Relaxed structures: Ga2AlAsTe3

Films of Ga2AlAsTe3 with (010) faces were cut to different thicknesses. Each has the bulk's composition, and bare surfaces. Indices refer to the conventional cell of the ordered crystal (Cm). The in-plane lattice was held at the bulk's, and all atoms relaxed.

Ga2AlAsTe3 (Cm), relaxed in HSE06 (VASP):
{"group": "Cm", "cell": {"a": 13.751, "b": 4.122, "c": 7.208, "beta": 98.85}, "sites": [["Al", "2a", 0.4994, 0, 0.5336], ["As", "2a", 0.0686, 0, 0.703], ["Ga", "2a", 0.2528, 0, 0.7585], ["Ga", "2a", 0.4998, 0.5, 0.0004], ["Te", "2a", 0.0755, 0.5, 0.2089], ["Te", "2a", 0.3075, 0.5, 0.9865], ["Te", "2a", 0.3128, 0, 0.442]]}

The (010) surface of Ga2AlAsTe3 (Cm), 4.1 Å film, relaxed in HSE06 (VASP):
14
Lattice="7.2021 0.0231 0 -2.1642 13.5695 0 0 0 15.0499" pbc="T T F"
Te 3.228 2.446 5.861
Te 3.541 12.458 6.208
Te -1.418 9.159 6.405
As 1.134 5.88 6.492
Al 3.631 0.198 6.963
Ga 1.359 3.564 7.195
Ga -0.883 6.835 7.375
Ga 0.199 0.051 7.675
Ga 0.277 10.349 7.855
Al 2.549 6.983 8.087
Te -0.336 2.374 8.645
As 0.052 12.665 8.558
Te 4.623 5.673 8.842
Te 2.146 9.231 9.189

The (010) surface of Ga2AlAsTe3 (Cm), 4.1 Å film, relaxed in PBEsol (GPAW):
14
Lattice="7.1267 -0.0016 0 -2.1876 13.4619 0 0 0 15.0499" pbc="T T F"
Te 3.229 2.397 5.86
Te 3.456 12.235 6.314
As 1.107 5.859 6.357
Te 5.611 9.142 6.506
Al 3.609 0.179 7.038
Ga 1.344 3.557 7.137
Ga -0.886 6.791 7.343
Ga 0.208 0.06 7.707
Ga 0.251 10.288 7.913
Al 2.515 6.91 8.012
Te 6.705 2.411 8.544
Te 4.55 5.504 8.736
As 0.014 12.59 8.693
Te 2.135 9.128 9.19

The (010) surface of Ga2AlAsTe3 (Cm), 4.1 Å film, relaxed in r2SCAN (VASP):
14
Lattice="7.217 0.0244 0 -2.1661 13.592 0 0 0 15.0499" pbc="T T F"
Te 3.25 2.471 5.883
Te 3.545 12.475 6.203
Te -1.423 9.163 6.419
As 1.128 5.884 6.518
Al 3.635 0.202 6.954
Ga 1.368 3.573 7.213
Ga -0.882 6.843 7.395
Ga 0.201 0.047 7.655
Ga 0.285 10.369 7.837
Al 2.552 6.998 8.096
As 0.045 12.68 8.532
Te -0.34 2.367 8.631
Te 4.628 5.679 8.847
Te 2.167 9.267 9.167

The (010) surface of Ga2AlAsTe3 (Cm), 6.1 Å film, relaxed in HSE06 (VASP):
21
Lattice="7.2021 0.0231 0 -2.1642 13.5695 0 0 0 17.0998" pbc="T T F"
Te 2.869 2.152 5.505
As 1.464 5.94 6.342
Te -1.165 9.352 6.291
Te 3.599 12.824 6.277
Al 3.426 0.062 6.848
Ga 1.229 3.6 6.802
Ga -0.645 6.964 6.869
Te -0.381 2.501 8.55
Te 4.872 5.74 8.55
Al 2.352 6.8 8.55
Te 2.6 9.343 8.55
Ga 0.106 9.923 8.55
As -0.107 12.533 8.55
Ga 4.734 13.372 8.55
Ga -0.645 6.964 10.231
Al 3.426 0.062 10.252
Ga 1.229 3.6 10.298
As 1.464 5.94 10.758
Te -1.165 9.352 10.809
Te 3.599 12.824 10.822
Te 2.869 2.152 11.595

The (010) surface of Ga2AlAsTe3 (Cm), 6.1 Å film, relaxed in PBEsol (GPAW):
21
Lattice="7.1267 -0.0016 0 -2.1876 13.4619 0 0 0 17.0998" pbc="T T F"
Te 2.995 2.228 5.69
As 1.407 5.918 6.327
Te -1.273 9.285 6.317
Te 3.565 12.623 6.272
Al 3.445 0.03 6.892
Ga 1.192 3.585 6.867
Ga -0.719 6.903 6.895
Te 6.635 2.469 8.55
Te 4.745 5.6 8.55
Al 2.266 6.755 8.55
Te 2.572 9.299 8.55
Ga 0.058 9.793 8.55
As -0.145 12.376 8.55
Ga 4.646 13.237 8.55
Al 3.445 0.03 10.208
Ga 1.192 3.585 10.233
Ga -0.719 6.903 10.205
As 1.407 5.918 10.773
Te -1.273 9.285 10.783
Te 3.565 12.623 10.827
Te 2.995 2.228 11.41

The (010) surface of Ga2AlAsTe3 (Cm), 6.1 Å film, relaxed in r2SCAN (VASP):
21
Lattice="7.217 0.0244 0 -2.1661 13.592 0 0 0 17.0998" pbc="T T F"
Te 2.944 2.206 5.597
As 1.428 5.947 6.348
Te -1.157 9.359 6.288
Te 3.625 12.832 6.28
Ga 1.22 3.614 6.827
Al 3.458 0.058 6.869
Ga -0.679 6.965 6.873
Te 6.806 2.519 8.55
Te 4.847 5.736 8.55
Al 2.332 6.815 8.55
Te 2.608 9.359 8.55
Ga 0.11 9.938 8.55
As -0.095 12.543 8.55
Ga 4.766 13.398 8.55
Al 3.458 0.058 10.231
Ga -0.679 6.965 10.227
Ga 1.22 3.614 10.272
As 1.428 5.947 10.752
Te -1.157 9.359 10.812
Te 3.625 12.832 10.82
Te 2.944 2.206 11.503

The (010) surface of Ga2AlAsTe3 (Cm), 8.2 Å film, relaxed in HSE06 (VASP):
28
Lattice="7.2021 0.0231 0 -2.1642 13.5695 0 0 0 19.1498" pbc="T T F"
Te 2.963 2.136 5.636
As 1.256 5.888 6.082
Te -0.957 9.455 6.25
Ga 1.258 3.562 6.786
Ga -0.761 6.985 6.785
Te 3.409 12.866 6.769
Al 3.596 0.729 7.704
Te 4.745 5.655 8.229
Al 2.208 6.566 8.24
Ga 0.136 10.108 8.501
Te -0.28 2.505 8.62
Ga 4.957 13.396 8.71
As 0.066 12.562 8.811
Te 2.543 9.043 9.041
Te 3.625 2.258 10.109
As 1.148 5.777 10.339
Ga 6.039 6.612 10.439
Te -1.362 9.29 10.53
Ga 1.218 3.324 10.648
Te 3.663 12.44 10.921
Al 1.126 13.351 10.91
Al 2.513 7.514 11.446
Ga 0.321 0.201 12.365
Te 4.491 6.081 12.381
Ga 0.176 10.347 12.364
Te 0.125 2.671 12.9
As 0.174 12.673 13.068
Te 1.881 8.92 13.513

The (010) surface of Ga2AlAsTe3 (Cm), 8.2 Å film, relaxed in PBEsol (GPAW):
28
Lattice="7.1267 -0.0016 0 -2.1876 13.4619 0 0 0 19.1498" pbc="T T F"
Te 3.068 2.198 5.702
As 1.209 5.867 6.019
Te -1.088 9.396 6.308
Ga 1.264 3.555 6.795
Ga -0.815 6.921 6.793
Te 3.3 12.653 6.809
Al 3.602 0.743 7.764
Te 4.648 5.505 8.215
Al 2.15 6.503 8.203
Ga 0.105 10.001 8.52
Te -0.314 2.478 8.591
Ga 4.837 13.242 8.747
As 0.026 12.457 8.828
Te 2.542 8.994 8.992
Te 3.635 2.263 10.158
As 1.12 5.726 10.322
Ga 5.931 6.512 10.403
Ga 1.198 3.27 10.629
Te -1.408 9.209 10.559
Te 3.554 12.236 10.935
Al 1.056 13.234 10.947
Al 2.508 7.474 11.386
Te 4.394 5.923 12.341
Ga 0.279 0.19 12.356
Ga 0.17 10.286 12.355
Te 0.005 2.665 12.841
As 0.115 12.598 13.13
Te 1.974 8.929 13.448

The (010) surface of Ga2AlAsTe3 (Cm), 8.2 Å film, relaxed in r2SCAN (VASP):
28
Lattice="7.217 0.0244 0 -2.1661 13.592 0 0 0 19.1498" pbc="T T F"
Te 2.987 2.166 5.646
As 1.248 5.898 6.088
Te -0.96 9.47 6.252
Ga 1.268 3.578 6.793
Ga -0.763 6.999 6.784
Te 3.417 12.872 6.773
Al 3.602 0.726 7.702
Te 4.752 5.661 8.218
Al 2.21 6.574 8.245
Ga 0.139 10.129 8.502
Te -0.272 2.505 8.615
Ga 4.969 13.413 8.714
As 0.064 12.582 8.801
Te 2.551 9.062 9.025
Te 3.634 2.266 10.125
As 1.147 5.786 10.348
Ga 6.052 6.617 10.436
Te -1.355 9.301 10.535
Ga 1.222 3.333 10.647
Te 3.669 12.457 10.932
Al 1.126 13.37 10.905
Al 2.519 7.522 11.448
Ga 0.32 0.203 12.366
Te 4.5 6.076 12.376
Ga 0.185 10.374 12.357
Te 0.123 2.674 12.898
As 0.165 12.694 13.062
Te 1.904 8.962 13.504

The (010) surface of Ga2AlAsTe3 (Cm), 10.2 Å film, relaxed in HSE06 (VASP):
35
Lattice="7.2021 0.0231 0 -2.1642 13.5695 0 0 0 21.1997" pbc="T T F"
Te 3.016 2.25 5.589
Te -1.268 9.324 6.285
Te 3.653 12.829 6.306
As 1.396 5.941 6.37
Ga 1.313 3.6 6.892
Ga -0.706 6.958 6.94
Al 3.561 0.207 6.997
Te 2.574 9.362 8.37
Ga 0.105 10.008 8.413
Te 4.802 5.718 8.537
Al 2.324 6.827 8.505
Ga 4.886 13.487 8.482
Te -0.373 2.558 8.563
As -0.018 12.554 8.559
Te 3.506 2.417 10.6
Ga 1.13 3.426 10.6
As 1.273 5.903 10.6
Ga -1.05 6.754 10.6
Te -1.353 9.361 10.6
Te 3.605 12.494 10.6
Al 1.069 13.423 10.6
Te -0.373 2.558 12.637
As -0.018 12.554 12.641
Te 4.802 5.718 12.663
Al 2.324 6.827 12.695
Ga 4.886 13.487 12.718
Te 2.574 9.362 12.83
Ga 0.105 10.008 12.787
Al 3.561 0.207 14.203
Ga 1.313 3.6 14.307
Ga -0.706 6.958 14.259
As 1.396 5.941 14.83
Te -1.268 9.324 14.914
Te 3.653 12.829 14.894
Te 3.016 2.25 15.61

The (010) surface of Ga2AlAsTe3 (Cm), 10.2 Å film, relaxed in PBEsol (GPAW):
35
Lattice="7.1267 -0.0016 0 -2.1876 13.4619 0 0 0 21.1997" pbc="T T F"
Te 3.144 2.332 5.751
Te 3.612 12.653 6.315
As 1.351 5.929 6.355
Te -1.412 9.249 6.371
Ga 1.311 3.599 6.962
Ga -0.765 6.892 6.992
Al 3.585 0.202 7.067
Te 2.55 9.335 8.311
Al 2.277 6.79 8.501
Ga 0.051 9.873 8.46
Ga 4.79 13.354 8.507
Te 6.692 2.543 8.575
Te 4.692 5.561 8.552
As -0.057 12.417 8.567
Te 3.501 2.4 10.6
Ga 1.103 3.387 10.6
As 1.239 5.873 10.6
Ga 6.025 6.672 10.6
Te -1.473 9.275 10.6
Te 3.531 12.29 10.6
Al 1.03 13.287 10.6
Te 6.692 2.543 12.625
Te 4.692 5.561 12.648
As -0.057 12.417 12.633
Al 2.277 6.79 12.698
Ga 0.051 9.873 12.74
Ga 4.79 13.354 12.692
Te 2.55 9.335 12.889
Al 3.585 0.202 14.133
Ga 1.311 3.599 14.237
Ga -0.765 6.892 14.208
As 1.351 5.929 14.845
Te -1.412 9.249 14.828
Te 3.612 12.653 14.885
Te 3.144 2.332 15.448

The (010) surface of Ga2AlAsTe3 (Cm), 10.2 Å film, relaxed in r2SCAN (VASP):
35
Lattice="7.217 0.0244 0 -2.1661 13.592 0 0 0 21.1997" pbc="T T F"
Te 3.047 2.277 5.627
Te -1.26 9.338 6.282
Te 3.671 12.847 6.304
As 1.389 5.947 6.376
Ga 1.318 3.612 6.91
Ga -0.704 6.973 6.942
Al 3.575 0.198 6.997
Te 2.574 9.378 8.373
Ga 0.104 10.027 8.418
Te 4.809 5.729 8.533
Al 2.326 6.837 8.507
Ga 4.909 13.507 8.481
Te -0.383 2.554 8.557
As -0.012 12.57 8.556
Te 3.493 2.428 10.6
Ga 1.112 3.436 10.6
As 1.268 5.913 10.6
Ga -1.053 6.766 10.6
Te -1.362 9.375 10.6
Te 3.617 12.519 10.6
Al 1.073 13.448 10.6
Te -0.383 2.554 12.643
As -0.012 12.57 12.644
Te 4.809 5.729 12.667
Al 2.326 6.837 12.693
Ga 4.909 13.507 12.719
Te 2.574 9.378 12.827
Ga 0.104 10.027 12.782
Al 3.575 0.198 14.203
Ga 1.318 3.612 14.29
Ga -0.704 6.973 14.258
As 1.389 5.947 14.824
Te -1.26 9.338 14.917
Te 3.671 12.847 14.895
Te 3.047 2.277 15.573
